Relaxed structures from a DFT study of these cases:
- an O vacancy with added 2 H near the interface of orthorhombic Hf0.5Zr0.5O2(100) on amorphous SiO2
- an O vacancy near the interface of orthorhombic Hf0.5Zr0.5O2(100) on amorphous SiO2

They can include metastable forms and reference structures, such as a clean host or a free molecule. Learned potentials proposed many of the starting structures, and made any amorphous part.

A periodic cell (H2Hf25O173Si37Zr25, charge -1, net moment 1 μB), relaxed in r2SCAN:
262
Lattice="11.3069 0 0 0.0483 11.343 0 0 0 25.8547" pbc="T T T"
O 9.678 7.999 0.003
O 11.182 10.276 0.029
O 6.729 1.065 0.134
O 2.871 6.014 0.156
O 4.937 7.656 0.226
O 7.255 8.85 0.245
O 9.302 1.873 0.252
O 0.338 6.791 0.31
O 4.879 4.127 0.382
O 2.439 10.93 0.376
Zr 9.102 4.126 0.935
Zr 2.411 1.853 0.957
Hf 1.086 4.983 0.951
Hf 3.548 9.312 1.074
Zr 11.285 8.615 1.195
Hf 5.905 2.782 1.343
Zr 4.638 5.841 1.298
Zr 6.826 10.704 1.276
Hf 10.454 0.62 1.438
Hf 8.22 7.408 1.398
O 8.791 10.748 1.73
O 4.245 1.603 1.768
O 10.905 3.687 1.813
O 6.59 6.203 1.842
O 1.854 8.449 1.872
O 7.679 3.326 2.409
O 2.015 3.422 2.423
O 5.306 10.094 2.403
O 0.928 1.1 2.467
O 8.888 5.616 2.569
O 9.9 7.936 2.558
O 6.475 1.032 2.728
O 3.188 5.594 2.655
O 4.15 7.925 2.657
O 11.027 10.247 2.685
O 0.686 6.128 2.923
O 5.276 4.043 2.98
O 7.472 8.687 2.953
O 2.998 10.731 3.029
O 9.773 1.626 3.1
Zr 4.59 0.521 3.627
Zr 0.249 2.865 3.621
Zr 7.052 5.126 3.648
Zr 2.414 7.341 3.629
Zr 9.262 9.708 3.734
Hf 7.937 1.82 4.021
Hf 3.417 4.091 4.017
Hf 10.294 6.311 4.017
Hf 5.64 8.603 3.968
Hf 1.244 10.898 3.996
O 3.472 1.997 4.442
O 10.311 4.245 4.5
O 5.811 6.54 4.45
O 1.226 8.806 4.485
O 8.07 11.107 4.513
O 7.281 3.565 5.048
O 5.045 10.351 5.033
O 0.489 1.302 5.057
O 2.742 5.826 5.118
O 9.557 8.104 5.055
O 1.66 3.574 5.206
O 8.46 5.838 5.212
O 6.166 1.304 5.315
O 3.933 8.093 5.259
O 10.702 10.399 5.276
O 4.672 4.261 5.699
O 0.171 6.531 5.706
O 6.95 8.82 5.665
O 2.447 11.091 5.724
O 9.15 2.016 5.753
Zr 2.286 1.825 6.299
Zr 9.098 4.091 6.307
Zr 4.562 6.36 6.292
Zr 0.067 8.647 6.285
Zr 6.832 10.903 6.302
Hf 10.354 0.648 6.647
Hf 8.11 7.437 6.598
Hf 3.625 9.69 6.631
Hf 5.841 2.888 6.661
Hf 1.354 5.148 6.661
O 6.419 6.244 7.095
O 1.919 8.535 7.109
O 4.128 1.729 7.151
O 10.939 3.981 7.154
O 8.67 10.835 7.166
O 9.886 7.964 7.642
O 0.823 1.149 7.67
O 7.613 3.443 7.712
O 3.137 5.67 7.691
O 5.386 10.236 7.662
O 8.766 5.705 7.841
O 11.04 10.235 7.84
O 1.992 3.407 7.881
O 4.265 7.986 7.867
O 6.503 1.163 7.963
O 0.74 6.265 8.342
O 7.498 8.568 8.321
O 9.74 1.762 8.413
O 5.232 3.964 8.4
O 3.028 10.808 8.382
Zr 6.929 5.239 8.931
Zr 2.496 7.441 8.904
Zr 9.221 9.734 8.892
Zr 4.704 0.665 8.975
Zr 0.184 2.897 8.97
Hf 10.201 6.422 9.2
Hf 1.196 10.871 9.227
Hf 7.896 1.961 9.336
Hf 3.407 4.065 9.345
Hf 5.682 8.711 9.3
O 1.195 8.781 9.641
O 5.675 6.619 9.683
O 10.265 4.356 9.791
O 3.488 2.003 9.907
O 8.281 11.296 9.969
O 9.592 8.153 10.233
O 0.491 1.238 10.262
O 2.724 5.852 10.265
O 5.118 10.472 10.266
O 7.266 3.736 10.411
O 8.404 5.989 10.419
O 10.686 10.361 10.371
O 1.576 3.599 10.503
O 6.144 1.474 10.613
O 3.884 8.231 10.564
O 6.997 8.947 10.938
O 11.312 6.546 11.034
O 9.063 2.216 11.099
O 4.631 4.306 11.053
O 2.222 10.845 11.123
Zr 9.054 4.279 11.517
Zr 4.425 6.43 11.481
Zr 0.154 8.677 11.458
Hf 9.86 0.419 11.631
Zr 2.152 1.648 11.573
Zr 6.692 10.972 11.667
Hf 1.197 5.203 11.895
Hf 8.239 7.585 11.852
Hf 5.901 3.071 12.123
O 6.38 6.387 12.164
O 1.843 8.312 12.323
Hf 3.352 9.608 12.328
O 10.896 3.866 12.437
O 8.423 10.984 12.572
O 2.955 5.858 12.841
O 3.583 0.968 12.921
O 9.887 8.301 12.876
O 8.813 5.841 13.009
O 10.98 10.486 12.951
O 6.16 1.286 13.145
H 10.223 1.675 13.116
O 1.954 3.318 13.131
O 5.228 10.384 13.139
H 1.034 1.139 13.172
Si 0.24 2.527 13.224
O 7.472 3.84 13.231
O 4.617 7.752 13.221
O 4.565 3.462 13.596
Si 6.11 7.245 13.585
O 7.303 8.287 13.55
Si 4.862 0.526 13.797
O 0.731 5.889 13.771
Si 10.329 9.417 14.001
Si 7.84 5.178 14.155
O 2.73 9.908 14.216
Si 3.128 3.529 14.317
Si 2.208 6.143 14.331
O 6.51 6.033 14.633
O 0.06 2.727 14.814
O 0.291 8.83 14.803
O 2.837 4.89 15.15
O 9.194 9.683 15.129
O 2.468 7.463 15.207
Si 1.862 8.973 15.189
O 4.822 0.714 15.423
O 2.886 2.361 15.427
O 8.722 4.999 15.498
O 0.377 0.321 15.99
Si 11.181 1.849 16.13
Si 4.119 1.88 16.341
O 9.527 7.392 16.423
O 9.59 1.756 16.468
O 5.072 3.198 16.547
Si 9.212 8.982 16.604
Si 9.44 5.804 16.716
O 1.766 9.564 16.723
O 10.843 5.061 17.054
Si 0.535 10.527 17.153
O 0.619 2.672 17.315
O 7.52 3.087 17.327
O 7.78 9.16 17.402
O 10.432 9.72 17.399
Si 8.778 2.21 17.781
Si 6.063 3.595 17.758
O 3.673 1.447 17.853
Si 11.137 3.843 18.1
O 8.662 5.613 18.11
O 6.123 5.169 18.17
O 0.771 0.024 18.516
O 8.242 0.909 18.568
O 9.782 3.126 18.677
Si 7.083 8.94 18.875
Si 7.366 5.838 19.01
O 5.588 2.743 19.052
O 5.467 9.07 19.168
Si 4.253 1.87 19.324
O 0.703 4.354 19.335
O 7.331 7.412 19.305
O 1.315 6.921 19.693
Si 8.474 0.097 19.939
O 7.783 10.008 19.87
Si 0.318 10.961 19.995
O 4.674 0.536 20.113
O 0.573 9.385 20.064
O 10.073 11.229 20.212
O 3.313 2.689 20.383
O 7.501 5.096 20.436
Si 1.186 5.457 20.375
O 3.101 8.765 20.428
Si 1.569 8.257 20.578
Si 4.71 8.816 20.602
O 2.646 5.12 20.949
O 1.029 0.449 21.135
O 7.934 0.986 21.156
O 5.1 4.392 21.199
O 5.202 7.462 21.346
Si 3.592 3.925 21.432
Si 4.695 0.181 21.697
Si 6.6 4.652 21.698
O 0.188 5.549 21.654
O 5.11 9.961 21.683
O 1.082 7.963 22.101
O 7.233 3.299 22.286
O 3.281 0.412 22.387
Si 7.239 1.699 22.394
O 5.745 1.099 22.513
Si 1.711 0.662 22.568
O 6.51 5.801 22.84
Si 0.459 6.64 22.829
Si 5.464 7.041 22.893
O 3.405 3.674 23.029
O 1.416 2.147 23.144
O 4.087 6.686 23.645
O 8.087 1.393 23.747
O 10.404 6.791 23.679
O 6.159 8.245 23.746
O 1.229 10.937 23.675
O 1.618 6.216 23.855
Si 2.525 2.864 24.133
Si 2.826 6.955 24.666
O 3.315 1.741 24.967
O 2.659 8.486 25.154
Si 7.924 1.899 25.255
Si 10.188 6.456 25.269
Si 5.868 8.689 25.257
Si 1.134 11.11 25.265
O 1.873 3.599 25.478
O 10.682 4.808 25.514
O 7.437 3.404 25.613
O 5.195 10.114 25.636
O 0.587 1.236 25.785
O 8.636 5.909 25.805

A periodic cell (H2Hf25O173Si37Zr25, charge +4), relaxed in r2SCAN:
262
Lattice="11.3069 0 0 0.0483 11.343 0 0 0 25.8547" pbc="T T T"
O 11.175 10.286 0.035
O 6.736 1.063 0.149
O 2.862 6.007 0.112
O 4.949 7.656 0.183
O 7.264 8.84 0.25
O 9.304 1.873 0.295
O 0.334 6.764 0.285
O 4.863 4.088 0.417
O 2.443 10.91 0.362
Zr 2.444 1.834 0.921
Zr 9.118 4.104 0.914
Hf 1.09 4.957 0.881
Hf 3.543 9.253 0.946
Zr 11.285 8.595 1.142
Zr 4.637 5.845 1.224
Zr 6.826 10.691 1.246
Hf 5.932 2.76 1.344
Hf 10.472 0.602 1.424
Hf 8.231 7.386 1.36
O 4.262 1.586 1.797
O 10.922 3.697 1.839
O 6.587 6.182 1.843
O 8.797 10.732 1.753
O 1.856 8.448 1.861
O 7.702 3.319 2.434
O 2.046 3.406 2.45
O 5.326 10.111 2.413
O 0.931 1.093 2.494
O 9.909 7.924 2.531
O 3.239 5.594 2.645
O 8.899 5.602 2.581
O 4.173 7.928 2.613
O 6.513 1.024 2.748
O 11.047 10.223 2.688
O 0.712 6.137 2.945
O 5.304 3.987 3.037
O 7.486 8.658 2.969
O 9.8 1.611 3.135
O 3.006 10.75 3.101
Zr 4.605 0.516 3.597
Zr 0.274 2.853 3.587
Zr 7.054 5.108 3.606
Zr 2.425 7.337 3.555
Zr 9.26 9.697 3.675
Hf 5.638 8.603 3.913
Hf 7.967 1.807 4.001
Hf 3.435 4.078 3.981
Hf 10.306 6.305 3.974
Hf 1.247 10.893 3.979
O 3.494 1.983 4.516
O 10.34 4.237 4.543
O 5.821 6.534 4.469
O 1.244 8.794 4.505
O 8.095 11.095 4.55
O 9.582 8.091 5.042
O 5.067 10.341 5.046
O 0.51 1.298 5.116
O 7.32 3.55 5.077
O 2.758 5.817 5.113
O 1.669 3.569 5.234
O 8.456 5.834 5.216
O 3.939 8.092 5.239
O 6.17 1.294 5.346
O 10.694 10.396 5.292
O 4.698 4.252 5.729
O 0.156 6.51 5.746
O 6.962 8.815 5.682
O 9.174 2.001 5.818
O 2.438 11.084 5.785
Zr 4.591 6.348 6.215
Zr 0.085 8.633 6.225
Zr 2.312 1.813 6.261
Zr 9.122 4.086 6.25
Zr 6.864 10.881 6.255
Hf 8.123 7.429 6.537
Hf 10.397 0.623 6.623
Hf 5.897 2.887 6.619
Hf 1.375 5.144 6.615
Hf 3.649 9.671 6.572
O 6.437 6.244 7.13
O 1.938 8.508 7.113
O 10.944 3.964 7.245
O 8.687 10.864 7.23
O 4.139 1.78 7.254
O 9.875 7.992 7.642
O 7.658 3.432 7.747
O 3.164 5.643 7.681
O 5.389 10.243 7.673
O 0.841 1.147 7.784
O 2.012 3.388 7.904
O 8.804 5.688 7.852
O 4.288 7.982 7.865
O 11.09 10.221 7.856
O 6.558 1.139 7.99
O 7.502 8.576 8.347
O 5.307 3.951 8.428
O 0.761 6.278 8.385
O 3.041 10.794 8.415
O 9.787 1.729 8.558
Zr 2.5 7.469 8.821
Zr 9.244 9.732 8.847
Zr 4.733 0.615 8.888
Zr 0.18 2.895 8.927
Zr 6.961 5.256 8.889
Hf 10.183 6.478 9.143
Hf 3.482 4.057 9.203
Hf 1.221 10.887 9.222
Hf 7.905 1.975 9.319
Hf 5.698 8.68 9.264
O 5.666 6.609 9.724
O 1.263 8.843 9.678
O 10.526 4.457 9.981
O 3.565 1.906 10.083
O 2.752 5.796 10.181
O 9.565 8.178 10.221
O 8.335 11.295 10.182
O 5.099 10.447 10.287
O 7.338 3.731 10.412
O 8.434 5.991 10.421
O 10.715 10.394 10.368
O 1.698 3.472 10.491
O 0.493 1.274 10.57
O 6.196 1.468 10.591
O 3.856 8.169 10.604
O 4.651 4.298 11.036
O 11.295 6.674 11.028
O 6.985 8.982 10.965
O 9.169 2.295 11.231
O 2.365 10.94 11.207
Hf 1.165 5.18 11.407
Zr 0.11 8.69 11.41
Zr 2.268 1.636 11.539
Zr 9.066 4.35 11.55
Zr 4.425 6.35 11.459
Hf 9.883 0.469 11.551
Zr 6.595 10.966 11.605
Hf 8.204 7.613 11.861
Hf 5.978 3.069 12.031
O 6.363 6.369 12.165
Hf 3.374 9.432 12.285
O 1.746 8.377 12.364
O 10.993 4.133 12.531
O 2.472 5.896 12.776
O 9.791 8.588 12.792
O 8.319 11.254 12.778
O 8.818 5.896 13.034
O 5.962 1.242 13.056
O 10.856 10.845 13.092
O 7.504 3.854 13.214
O 4.528 7.604 13.241
O 5.141 10.359 13.151
O 1.929 3.235 13.329
O 3.268 0.809 13.38
O 4.524 3.261 13.408
O 7.212 8.297 13.544
Si 6.071 7.194 13.605
H 8.298 11.243 13.747
H 2.713 0.106 13.873
Si 4.845 0.448 13.926
Si 0.431 3.772 13.922
Si 10.28 9.601 14.013
Si 7.857 5.181 14.19
O 2.707 9.876 14.221
Si 3.29 3.474 14.374
Si 2.202 5.999 14.426
O 11.041 2.518 14.588
O 0.761 5.198 14.607
O 6.503 5.997 14.641
O 0.231 8.88 14.678
O 3.293 4.96 15.001
O 2.274 7.406 15.148
O 9.117 9.786 15.123
Si 1.773 8.958 15.183
O 4.866 0.687 15.517
O 2.967 2.403 15.53
O 8.779 4.996 15.488
O 0.34 0.304 15.933
Si 11.045 1.794 16.067
O 9.449 7.435 16.348
O 9.493 1.678 16.465
Si 4.181 1.873 16.475
O 5.139 3.18 16.581
Si 9.128 9.018 16.608
O 1.681 9.547 16.692
Si 9.417 5.859 16.75
O 0.561 2.778 17.047
O 10.834 5.158 17.088
Si 0.476 10.543 17.158
O 7.551 3.12 17.384
O 7.711 9.187 17.396
O 10.378 9.736 17.357
Si 8.775 2.196 17.831
Si 6.093 3.61 17.835
O 3.698 1.425 17.94
Si 11.164 3.872 18.041
O 8.623 5.641 18.108
O 6.107 5.184 18.212
O 0.695 0.09 18.477
O 8.258 0.906 18.62
O 9.857 3.101 18.632
Si 7.048 8.954 18.902
O 5.614 2.731 19.096
Si 7.351 5.859 19.056
O 0.812 4.299 19.241
O 5.439 9.074 19.178
O 7.334 7.432 19.32
Si 4.295 1.852 19.421
O 1.314 6.884 19.632
O 0.632 9.38 19.925
O 7.774 10.005 19.882
Si 8.489 0.074 19.987
Si 0.328 10.949 19.981
O 4.737 0.521 20.181
O 10.087 11.178 20.246
Si 1.214 5.419 20.32
O 3.332 2.67 20.441
O 3.095 8.706 20.445
O 7.52 5.088 20.457
Si 1.555 8.223 20.519
Si 4.698 8.783 20.616
O 2.665 5.119 20.935
O 1.084 0.409 21.106
O 7.962 0.972 21.192
O 5.121 4.39 21.212
O 5.23 7.421 21.324
Si 3.611 3.939 21.448
O 0.188 5.494 21.582
Si 6.622 4.63 21.723
O 5.092 9.906 21.722
Si 4.728 0.134 21.761
O 0.994 7.946 22.024
O 7.231 3.27 22.315
O 3.308 0.394 22.434
Si 7.258 1.671 22.427
Si 1.734 0.636 22.551
O 5.787 1.028 22.592
Si 0.424 6.602 22.749
O 6.529 5.775 22.868
Si 5.492 7.018 22.869
O 1.438 2.119 23.141
O 3.415 3.701 23.05
O 4.101 6.689 23.625
O 10.384 6.724 23.637
O 6.198 8.225 23.72
O 1.22 10.922 23.665
O 8.135 1.381 23.773
O 1.596 6.21 23.792
Si 2.542 2.849 24.108
Si 2.811 6.925 24.591
O 3.341 1.743 24.975
O 2.639 8.455 25.122
Si 10.186 6.426 25.223
Si 5.901 8.681 25.212
Si 1.132 11.106 25.244
Si 7.94 1.89 25.261
O 1.879 3.573 25.471
O 10.683 4.771 25.5
O 7.44 3.391 25.641
O 5.216 10.101 25.617
O 0.602 1.229 25.803
O 8.642 5.885 25.806
O 9.681 7.976 25.822

A periodic cell (H2Hf25O173Si37Zr25, charge +4), relaxed in r2SCAN:
262
Lattice="11.3069 0 0 0.0483 11.343 0 0 0 25.8547" pbc="T T T"
O 11.175 10.269 0.036
O 6.729 1.044 0.144
O 2.853 5.996 0.107
O 4.943 7.644 0.187
O 7.26 8.824 0.248
O 9.299 1.848 0.278
O 0.329 6.75 0.28
O 4.86 4.075 0.409
O 2.441 10.902 0.361
Zr 2.438 1.821 0.915
Zr 9.113 4.084 0.903
Hf 1.084 4.942 0.879
Hf 3.544 9.251 0.961
Zr 11.282 8.578 1.145
Zr 4.631 5.831 1.22
Zr 6.825 10.674 1.244
Hf 5.925 2.742 1.335
Hf 10.466 0.585 1.421
Hf 8.226 7.37 1.359
O 8.795 10.714 1.75
O 4.257 1.567 1.788
O 10.917 3.673 1.827
O 6.581 6.165 1.838
O 1.853 8.432 1.859
O 7.697 3.298 2.421
O 2.04 3.39 2.438
O 5.317 10.09 2.403
O 0.929 1.073 2.491
O 9.904 7.904 2.53
O 3.235 5.575 2.639
O 8.895 5.582 2.57
O 4.168 7.909 2.614
O 6.507 1.002 2.742
O 11.041 10.207 2.692
O 0.708 6.117 2.934
O 5.3 3.966 3.029
O 7.482 8.644 2.964
O 9.795 1.594 3.128
O 3.001 10.724 3.094
Zr 4.597 0.498 3.593
Zr 0.271 2.831 3.581
Zr 7.052 5.087 3.596
Zr 2.42 7.319 3.553
Zr 9.259 9.676 3.678
Hf 5.635 8.587 3.909
Hf 7.961 1.787 3.994
Hf 3.431 4.057 3.973
Hf 10.302 6.283 3.967
Hf 1.242 10.874 3.982
O 3.482 1.963 4.501
O 10.332 4.214 4.528
O 5.819 6.516 4.461
O 1.239 8.772 4.502
O 8.098 11.077 4.547
O 9.581 8.069 5.035
O 5.064 10.324 5.038
O 0.501 1.279 5.116
O 7.317 3.53 5.066
O 2.757 5.798 5.108
O 1.667 3.549 5.223
O 8.453 5.813 5.201
O 3.937 8.076 5.235
O 6.173 1.275 5.336
O 10.698 10.37 5.308
O 4.693 4.233 5.719
O 0.154 6.486 5.737
O 6.961 8.799 5.673
O 9.166 1.975 5.815
O 2.433 11.065 5.78
Zr 9.121 4.063 6.238
Zr 4.593 6.331 6.202
Zr 0.086 8.604 6.231
Zr 2.304 1.795 6.261
Zr 6.865 10.863 6.25
Hf 8.125 7.41 6.525
Hf 10.385 0.6 6.636
Hf 5.888 2.867 6.608
Hf 1.38 5.122 6.609
Hf 3.644 9.657 6.568
O 6.43 6.227 7.118
O 1.941 8.482 7.11
O 4.145 1.742 7.211
O 10.948 3.947 7.219
O 8.684 10.823 7.236
O 9.876 7.959 7.629
O 7.647 3.421 7.737
O 3.172 5.631 7.686
O 5.388 10.224 7.66
O 0.837 1.124 7.788
O 8.79 5.667 7.822
O 2.013 3.376 7.899
O 4.3 7.968 7.856
O 11.073 10.198 7.897
O 6.557 1.124 7.986
O 7.508 8.547 8.336
O 5.297 3.93 8.424
O 0.771 6.253 8.373
O 3.033 10.769 8.417
O 9.773 1.712 8.542
Zr 2.533 7.436 8.811
Zr 4.727 0.606 8.875
Zr 0.173 2.881 8.922
Zr 6.948 5.245 8.879
Zr 9.235 9.691 8.86
Hf 10.193 6.393 9.104
Hf 3.48 4.05 9.217
Hf 1.216 10.873 9.243
Hf 7.889 1.99 9.307
Hf 5.699 8.681 9.257
O 5.665 6.601 9.72
O 1.285 8.805 9.663
O 10.379 4.372 9.877
O 3.53 1.918 9.981
O 2.757 5.804 10.216
O 9.623 8.1 10.193
O 8.375 11.311 10.157
O 5.138 10.449 10.259
O 7.313 3.739 10.418
O 8.409 5.997 10.403
O 1.675 3.497 10.5
O 10.739 10.331 10.457
O 0.441 1.268 10.572
O 6.18 1.467 10.6
O 3.878 8.181 10.621
O 7.054 9.015 10.915
O 11.31 6.516 11.046
O 4.626 4.28 11.061
O 9.122 2.285 11.206
O 2.323 10.914 11.193
Zr 0.159 8.539 11.337
Hf 9.874 0.509 11.481
Zr 2.32 1.624 11.521
Zr 9.065 4.366 11.518
Hf 1.298 5.148 11.549
Zr 4.458 6.38 11.479
Zr 6.594 10.991 11.608
Hf 8.224 7.633 11.818
Hf 5.991 3.087 12.08
O 6.404 6.422 12.162
O 1.737 8.334 12.392
Hf 3.344 9.48 12.351
O 10.98 4.037 12.484
O 9.835 8.743 12.72
O 2.651 5.938 12.831
O 8.386 11.218 12.75
O 8.877 5.952 13.017
O 3.486 1.098 13.052
O 6.104 1.279 13.116
O 5.129 10.43 13.09
O 7.556 3.91 13.196
O 1.972 3.357 13.282
O 4.584 7.669 13.26
O 10.825 11.03 13.38
O 4.673 3.482 13.544
O 7.269 8.359 13.502
Si 6.124 7.261 13.601
H 8.221 0.084 13.687
Si 4.81 0.549 13.831
Si 0.441 3.796 13.884
H 0.067 0.092 14.046
Si 10.226 9.557 14.069
Si 7.91 5.233 14.167
O 2.72 9.861 14.23
Si 3.332 3.526 14.383
O 0.725 5.304 14.425
Si 2.227 6.036 14.45
O 11.143 2.536 14.624
O 6.58 6.075 14.639
O 0.234 8.922 14.692
O 3.195 4.956 15.129
O 2.256 7.42 15.206
Si 1.791 8.979 15.202
O 9.069 9.718 15.16
O 4.807 0.691 15.442
O 2.945 2.399 15.466
O 8.822 5 15.467
O 0.332 0.314 15.915
Si 11.085 1.83 16.108
Si 4.146 1.851 16.426
O 9.483 7.415 16.39
O 9.524 1.717 16.458
O 5.115 3.153 16.569
Si 9.117 8.983 16.653
O 1.673 9.57 16.71
Si 9.434 5.832 16.757
O 0.604 2.765 17.115
O 10.854 5.125 17.085
Si 0.461 10.549 17.168
O 7.539 3.083 17.381
O 7.699 9.147 17.421
O 10.364 9.744 17.362
Si 8.779 2.186 17.832
Si 6.074 3.571 17.82
O 3.66 1.411 17.898
Si 11.169 3.863 18.078
O 8.623 5.604 18.101
O 6.104 5.145 18.208
O 0.637 0.129 18.469
O 8.302 0.866 18.598
O 9.851 3.095 18.645
Si 7.031 8.917 18.923
O 5.595 2.682 19.075
Si 7.347 5.821 19.051
O 5.424 9.036 19.185
O 0.803 4.296 19.279
O 7.329 7.394 19.326
Si 4.257 1.826 19.385
O 1.313 6.88 19.637
O 0.664 9.391 19.867
O 7.751 9.988 19.889
Si 8.483 0.048 19.984
Si 0.313 10.948 19.978
O 4.673 0.486 20.15
Si 1.222 5.423 20.341
O 10.071 11.121 20.276
O 3.313 2.664 20.412
O 7.523 5.055 20.453
Si 1.544 8.227 20.514
O 3.088 8.694 20.473
Si 4.69 8.764 20.631
O 2.678 5.119 20.937
O 1.068 0.404 21.103
O 7.951 0.976 21.164
O 5.126 4.352 21.201
O 5.225 7.404 21.334
Si 3.61 3.919 21.434
O 0.192 5.5 21.595
Si 4.705 0.123 21.736
Si 6.621 4.608 21.722
O 5.097 9.9 21.717
O 0.939 7.974 22.005
O 7.242 3.258 22.324
O 3.292 0.372 22.426
Si 7.247 1.658 22.412
O 5.765 1.036 22.543
Si 1.72 0.623 22.551
Si 0.407 6.623 22.751
O 6.524 5.755 22.864
Si 5.489 6.999 22.877
O 3.41 3.678 23.034
O 1.428 2.107 23.136
O 4.102 6.671 23.636
O 10.368 6.724 23.637
O 6.197 8.207 23.723
O 1.208 10.909 23.663
O 8.109 1.343 23.761
O 1.593 6.244 23.778
Si 2.536 2.836 24.101
Si 2.81 6.927 24.597
O 3.336 1.73 24.966
O 2.645 8.456 25.126
Si 7.932 1.866 25.249
Si 10.178 6.414 25.223
Si 5.895 8.668 25.213
Si 1.128 11.091 25.244
O 1.875 3.563 25.46
O 10.678 4.759 25.492
O 7.437 3.37 25.625
O 5.213 10.089 25.614
O 0.597 1.215 25.799
O 8.635 5.87 25.8
O 9.675 7.963 25.825
